Relaxed structures from a DFT study of interstitial F in amorphous InGaZnO4 of low density (5.24 g/cm³)

They can include metastable forms and reference structures, such as a clean host or a free molecule. Learned potentials proposed many of the starting structures, and made any amorphous part.

A periodic cell (1 F, 24 Ga, 24 In, 96 O and 24 Zn atoms, charge -1), relaxed in r2SCAN:
169
Lattice="13.4749 0 0 0 13.4749 0 0 0 13.4749" pbc="T T T"
O 8.35 3.561 0.07
In 7.132 5.412 0.186
O 9.423 12.242 0.233
Zn 11.947 5.9 0.319
O 2.787 5.555 0.361
O 10.913 1.325 0.491
O 5.527 7.232 0.491
O 1.198 8.765 0.478
O 13.401 0.092 0.747
O 11.703 3.998 0.741
O 10.362 6.815 0.686
Zn 10.487 8.692 0.948
O 2.873 0.428 1.055
In 1.268 6.836 1.175
O 8.758 9.438 1.4
Zn 0.235 10.099 1.419
In 9.756 2.892 1.475
O 1.277 3.922 1.79
Ga 1.316 13.045 1.778
Zn 11.928 0.653 2.003
Zn 8.928 12.926 1.968
O 7.796 5.603 2.074
O 11.993 9.415 2.058
O 12.937 6.332 2.182
Zn 4.794 7.018 2.225
O 1.446 11.295 2.243
Zn 9.664 5.922 2.283
O 7.28 11.786 2.318
O 9.021 1.23 2.526
O 5.006 5.081 2.507
In 12.806 4.03 2.587
O 2.729 6.903 2.671
Ga 3.398 0.919 2.844
In 3.046 4.486 2.804
Ga 8.345 10.342 2.893
O 10.351 4.158 3.025
O 12.537 12.715 3.283
O 1.793 0.224 3.444
O 12.178 2.009 3.371
O 9.679 11.571 3.45
O 3.622 2.591 3.497
In 11.94 7.734 3.506
O 4.952 0.224 3.551
In 6.716 4.788 3.62
In 11.719 10.897 3.652
Ga 6.23 12.413 3.658
O 10.069 6.936 3.845
O 6.742 2.812 3.968
O 4.873 7.565 4.136
Zn 8.225 1.661 4.202
O 8.015 9.343 4.421
O 5.56 10.852 4.378
In 1.386 11.775 4.374
Ga 3.058 7.139 4.473
O 0.162 10.083 4.521
Zn 5.152 2.04 4.601
O 13.099 4.266 4.658
O 11.079 9.327 4.725
O 2.82 5.314 4.816
In 11.009 3.309 4.877
O 7.474 13.223 4.933
In 12.493 0.475 5.018
O 7.72 5.676 5.213
O 13.114 7.269 5.176
In 6.16 8.766 5.192
Zn 9.22 12.215 5.311
Ga 9.483 6.253 5.489
O 9.353 2.321 5.573
Ga 9.505 9.28 5.598
O 2.198 8.18 5.659
O 2.95 11.856 5.763
O 10.881 5.158 5.95
Ga 12.675 5.647 5.881
Ga 0.427 8.855 5.874
Ga 4.613 11.237 5.884
O 10.772 13.127 5.901
O 0.442 12.798 5.985
O 12.193 2.09 6.304
Zn 0.362 3.096 6.289
Ga 3.178 4.524 6.407
O 5.463 1.457 6.47
O 5.014 4.328 6.533
Ga 6.74 0.15 6.629
O 9.579 7.766 6.552
O 4.738 9.547 6.605
O 2.301 2.884 6.664
O 9.251 10.75 6.677
O 6.756 7.739 7.002
O 5.772 12.113 7.033
In 10.086 1.186 7.133
In 6.755 5.554 7.11
Zn 2.959 9.015 7.236
O 0.029 4.786 7.251
O 1.28 10.003 7.319
F 12.662 8.606 7.422
In 1.784 12.298 7.501
Ga 5.56 2.881 7.636
O 8.151 0.368 7.744
O 7.235 3.474 7.842
O 2.692 5.506 7.904
O 8.736 5.684 7.94
Zn 8.676 7.58 8.216
Zn 5.6 8.608 8.235
Ga 2.634 2.228 8.396
Zn 10.048 10.896 8.366
O 10.155 2.838 8.545
Ga 8.774 4.035 8.709
Ga 1.075 4.962 8.731
O 2.275 0.492 8.753
O 3.71 8.287 8.848
O 3.555 11.51 8.795
Ga 5.366 11.7 8.797
O 4.342 2.736 9.028
In 0.038 9.795 8.966
O 10.355 0.122 9.121
O 5.936 5.939 9.067
O 1.472 3.269 9.397
In 3.945 6.3 9.36
O 6.065 10.081 9.384
O 11.64 10.704 9.437
O 0.636 11.83 9.363
Ga 8.344 13.197 9.507
Zn 12.309 12.762 9.557
O 12.696 1.198 9.66
O 0.385 6.295 9.694
O 6.399 12.917 9.678
Ga 10.997 1.805 9.802
O 8.72 8.55 9.818
O 8.803 11.414 9.78
Ga 7.686 10.04 10.239
In 2.524 12.408 10.405
O 8.329 4.304 10.465
Zn 0.642 1.993 10.599
Zn 3.729 9.139 10.64
Zn 6.981 5.737 10.669
O 3.282 5.163 10.938
O 13.441 8.91 10.953
Zn 5.713 0.483 11.057
O 8.381 0.574 11.2
In 4.539 3.481 11.153
O 5.027 7.849 11.23
Ga 0.689 6.989 11.276
O 2.654 10.521 11.414
O 6.121 2.229 11.51
O 10.486 2.214 11.512
In 11.824 10.35 11.551
O 3.997 13.378 11.624
In 8.168 2.672 11.683
O 2.297 7.802 11.684
Zn 9.151 8.031 11.699
O 11.812 12.578 11.652
O 1.353 0.175 11.787
O 7.806 6.797 12.148
O 7.455 9.806 12.057
O 0.177 2.902 12.194
O 5.728 4.989 12.162
Ga 1.407 9.489 12.266
In 10.092 0.168 12.383
O 3.079 2.66 12.463
In 4.071 6.474 12.506
O 10.351 9.322 12.481
Zn 6.404 8.277 12.559
Ga 13.414 12.761 12.598
Ga 2.915 0.867 12.737
Zn 11.906 2.693 12.821
O 0.169 6.067 12.812
O 0.056 10.899 12.825
In 1.557 4.04 13.122
Zn 8.654 10.588 13.302

A periodic cell (1 F, 24 Ga, 24 In, 96 O and 24 Zn atoms, charge -1), relaxed in HSE06:
169
Lattice="13.4749 0 0 0 13.4749 0 0 0 13.4749" pbc="T T T"
O 8.368 3.55 0.068
In 7.148 5.408 0.162
O 9.371 12.274 0.205
O 2.756 5.566 0.3
Zn 11.925 5.905 0.324
O 10.937 1.321 0.501
O 5.513 7.204 0.47
O 1.238 8.758 0.469
O 10.342 6.834 0.671
O 13.425 0.036 0.766
O 11.709 4.002 0.755
Zn 10.492 8.711 0.959
O 2.887 0.41 1.064
In 1.246 6.823 1.145
O 8.764 9.467 1.403
Zn 0.26 10.075 1.413
In 9.766 2.874 1.475
O 1.292 3.931 1.812
Ga 1.351 13.005 1.786
Zn 11.976 0.658 2.014
Zn 8.891 12.933 1.95
O 7.774 5.59 2.051
O 12.012 9.41 2.074
O 12.928 6.338 2.184
Zn 4.763 7.009 2.2
Zn 9.647 5.913 2.259
O 1.441 11.271 2.288
O 7.263 11.79 2.33
O 8.998 1.236 2.506
In 12.812 4.037 2.583
O 4.979 5.092 2.574
O 2.674 6.838 2.661
Ga 3.393 0.921 2.851
In 3.03 4.493 2.873
Ga 8.34 10.354 2.897
O 10.33 4.145 3.016
O 12.517 12.712 3.327
O 1.801 0.206 3.443
O 12.19 2.024 3.372
O 9.675 11.581 3.444
O 4.953 0.24 3.541
O 3.602 2.588 3.508
In 11.932 7.732 3.509
In 6.725 4.774 3.603
In 11.707 10.889 3.651
Ga 6.223 12.428 3.667
O 10.068 6.93 3.813
O 6.734 2.812 3.953
O 4.792 7.668 4.059
Zn 8.223 1.673 4.191
Ga 3.022 7.163 4.446
O 7.975 9.366 4.417
O 5.525 10.893 4.392
In 1.357 11.79 4.405
Zn 5.15 2.039 4.594
O 13.098 4.286 4.64
O 0.12 10.12 4.572
O 11.024 9.319 4.686
O 2.819 5.344 4.85
In 11.016 3.312 4.862
O 7.466 13.232 4.946
In 12.468 0.469 5.045
In 6.089 8.807 5.141
O 7.752 5.604 5.2
O 13.078 7.29 5.192
Zn 9.224 12.219 5.304
Ga 9.482 6.245 5.44
O 9.374 2.312 5.554
O 2.167 8.189 5.643
Ga 9.466 9.275 5.588
O 2.926 11.879 5.782
O 10.881 5.164 5.923
Ga 12.671 5.651 5.871
Ga 0.409 8.869 5.89
Ga 4.592 11.274 5.905
O 10.756 13.142 5.937
O 0.44 12.831 6.009
O 12.2 2.107 6.282
Zn 0.37 3.11 6.274
Ga 3.176 4.555 6.438
O 5.481 1.492 6.472
O 9.539 7.749 6.524
Ga 6.736 0.169 6.638
O 5.007 4.378 6.577
O 4.714 9.587 6.6
O 2.313 2.908 6.678
O 9.274 10.749 6.662
O 6.636 7.696 6.851
O 5.751 12.152 7.047
In 10.057 1.201 7.137
In 6.79 5.594 7.099
O 0.037 4.799 7.233
Zn 2.958 9.005 7.223
O 1.274 9.989 7.334
F 12.63 8.637 7.443
In 1.788 12.325 7.513
Ga 5.561 2.917 7.633
O 8.134 0.39 7.768
O 7.232 3.514 7.839
O 2.669 5.525 7.932
O 8.763 5.673 7.978
Zn 5.621 8.576 8.185
Zn 8.945 7.515 8.302
Zn 10.079 10.949 8.344
Ga 2.649 2.235 8.4
O 10.15 2.83 8.552
Ga 8.768 4.019 8.723
Ga 1.054 4.96 8.734
O 2.307 0.496 8.754
O 3.728 8.259 8.824
O 3.589 11.511 8.824
Ga 5.4 11.666 8.804
O 4.354 2.745 9.032
In 0.042 9.824 8.968
O 10.358 0.127 9.11
O 5.981 6.02 9.055
In 3.984 6.282 9.337
O 6.153 10.046 9.309
O 1.472 3.268 9.387
O 11.663 10.738 9.44
O 0.662 11.845 9.352
Ga 8.348 13.19 9.52
Zn 12.329 12.777 9.57
O 12.69 1.209 9.683
O 0.279 6.207 9.737
O 6.422 12.868 9.72
Ga 10.987 1.796 9.807
O 8.831 8.544 9.841
O 8.827 11.411 9.763
Ga 7.741 10.013 10.211
In 2.544 12.394 10.411
O 8.315 4.266 10.474
Zn 0.63 2.028 10.605
Zn 3.686 9.103 10.611
Zn 6.989 5.723 10.665
O 3.346 5.144 10.908
O 13.422 8.918 10.927
Zn 5.727 0.434 11.096
O 8.416 0.583 11.2
In 4.557 3.454 11.167
O 5 7.85 11.242
Ga 0.646 6.979 11.264
O 2.639 10.503 11.401
O 6.122 2.193 11.525
O 10.502 2.209 11.52
In 11.828 10.352 11.541
O 2.259 7.785 11.632
O 4.004 13.342 11.648
In 8.157 2.654 11.702
Zn 9.174 8.027 11.745
O 11.822 12.575 11.672
O 1.369 0.144 11.803
O 7.484 9.774 12.025
O 7.81 6.791 12.145
O 0.203 2.896 12.231
O 5.746 4.964 12.161
Ga 1.399 9.467 12.248
In 10.115 0.178 12.395
O 3.099 2.632 12.474
In 4.077 6.45 12.481
Zn 6.391 8.268 12.542
O 10.372 9.348 12.495
Ga 13.43 12.736 12.607
Ga 2.925 0.838 12.745
Zn 11.91 2.711 12.824
O 0.127 6.113 12.818
O 0.052 10.875 12.819
In 1.592 3.991 13.167
Zn 8.646 10.593 13.293

A periodic cell (24 Ga, 24 In, 96 O and 24 Zn atoms), relaxed in r2SCAN:
168
Lattice="13.4749 0 0 0 13.4749 0 0 0 13.4749" pbc="T T T"
O 8.38 3.58 0.039
In 7.162 5.418 0.167
O 9.405 12.251 0.224
O 2.789 5.526 0.341
Zn 11.951 5.906 0.342
O 5.569 7.218 0.447
O 10.909 1.328 0.485
O 1.187 8.774 0.528
O 13.409 0.129 0.745
O 11.721 4 0.736
O 10.386 6.827 0.756
Zn 10.453 8.709 0.945
O 2.885 0.449 1.055
In 1.288 6.826 1.171
O 8.728 9.456 1.398
In 9.759 2.904 1.465
Zn 0.236 10.107 1.482
O 1.272 3.923 1.78
Ga 1.326 13.073 1.769
Zn 11.932 0.663 1.995
Zn 8.887 12.944 1.953
O 7.797 5.589 2.069
O 11.967 9.433 2.057
O 12.964 6.349 2.218
Zn 4.879 6.993 2.179
O 1.475 11.325 2.225
Zn 9.649 5.925 2.325
O 7.249 11.794 2.332
O 8.994 1.249 2.508
O 5.03 5.052 2.459
In 12.809 4.034 2.59
O 2.812 6.897 2.601
Ga 3.41 0.933 2.839
In 3.068 4.478 2.75
Ga 8.328 10.359 2.893
O 10.369 4.164 3.018
O 12.558 12.719 3.284
O 1.8 0.247 3.444
O 12.174 2.014 3.369
O 9.66 11.594 3.44
O 3.626 2.6 3.497
In 11.89 7.739 3.485
O 4.923 0.212 3.601
In 6.713 4.794 3.624
In 11.684 10.922 3.63
Ga 6.202 12.398 3.686
O 10.043 6.945 3.89
O 6.732 2.825 4.016
O 5.003 7.495 4.102
Zn 8.205 1.657 4.192
Ga 3.189 7.11 4.384
O 8.023 9.373 4.435
O 0.187 10.102 4.428
O 5.516 10.837 4.401
In 1.382 11.813 4.353
Zn 5.139 2.046 4.622
O 13.099 4.275 4.662
O 11.101 9.354 4.741
O 2.843 5.322 4.776
In 10.993 3.306 4.868
O 7.458 13.215 4.94
In 12.482 0.499 5.002
O 7.711 5.704 5.211
In 6.175 8.773 5.202
O 13.002 7.304 5.26
Zn 9.211 12.223 5.314
O 2.316 8.262 5.441
Ga 9.471 6.26 5.546
O 9.348 2.304 5.559
Ga 0.544 8.786 5.624
Ga 9.515 9.292 5.602
Ga 12.643 5.626 5.885
Ga 4.56 11.176 5.914
O 2.848 11.694 5.855
O 10.78 13.123 5.886
O 10.862 5.139 5.961
O 0.465 12.857 5.979
O 12.188 2.103 6.303
Zn 0.352 3.109 6.31
Ga 3.177 4.551 6.381
O 5.436 1.45 6.496
O 5.008 4.34 6.527
Ga 6.716 0.138 6.629
O 9.636 7.794 6.583
O 4.682 9.478 6.606
O 2.296 2.92 6.677
O 9.269 10.762 6.685
O 6.781 7.77 7.02
O 5.732 12.099 7.017
In 10.078 1.176 7.12
In 6.748 5.564 7.095
Zn 2.883 8.841 7.206
O 0.012 4.81 7.263
O 0.933 9.318 7.371
In 1.842 12.586 7.492
Ga 5.57 2.896 7.628
O 8.142 0.354 7.731
O 7.244 3.489 7.817
O 2.686 5.566 7.864
O 8.75 5.698 7.894
Zn 8.627 7.602 8.197
Zn 5.573 8.616 8.239
Ga 2.647 2.365 8.437
Zn 10.048 10.912 8.382
O 10.155 2.828 8.528
Ga 8.79 4.048 8.674
Ga 1.067 5.048 8.72
O 2.258 0.64 8.848
O 3.674 8.279 8.85
O 3.523 11.621 8.754
Ga 5.347 11.724 8.793
O 4.361 2.816 9.037
O 5.955 5.972 9.048
O 10.367 0.108 9.098
In 0.117 9.83 9.116
O 0.687 11.854 9.219
O 1.452 3.371 9.417
In 3.962 6.287 9.353
O 6.032 10.103 9.376
O 11.674 10.674 9.443
Zn 12.301 12.76 9.521
Ga 8.338 13.203 9.497
O 12.71 1.187 9.621
O 0.398 6.408 9.668
O 6.394 12.928 9.67
Ga 11.008 1.798 9.78
O 8.704 8.585 9.792
O 8.808 11.426 9.79
Ga 7.66 10.066 10.223
O 8.345 4.312 10.431
In 2.536 12.422 10.419
Zn 0.643 2.01 10.556
Zn 6.998 5.737 10.649
Zn 3.681 9.095 10.661
O 3.289 5.168 10.932
O 13.415 8.915 11.031
Zn 5.736 0.477 11.081
O 8.385 0.583 11.181
In 4.559 3.487 11.171
O 5.014 7.838 11.21
Ga 0.691 6.994 11.3
O 2.568 10.499 11.338
O 6.135 2.227 11.519
O 10.502 2.205 11.492
In 11.796 10.374 11.599
O 11.82 12.587 11.634
O 4.017 13.358 11.642
In 8.183 2.685 11.657
O 2.289 7.811 11.739
Zn 9.141 8.057 11.654
O 1.363 0.152 11.788
O 7.431 9.826 12.039
O 5.752 4.992 12.142
O 7.826 6.803 12.12
O 0.179 2.878 12.173
Ga 1.386 9.497 12.324
In 10.087 0.175 12.377
O 3.079 2.654 12.444
In 4.084 6.457 12.504
Zn 6.41 8.276 12.516
O 10.321 9.329 12.484
Ga 13.411 12.776 12.608
Ga 2.928 0.866 12.733
Zn 11.908 2.693 12.814
O 0.166 6.061 12.819
O 0.044 10.917 12.853
In 1.546 4.022 13.11
Zn 8.613 10.603 13.299
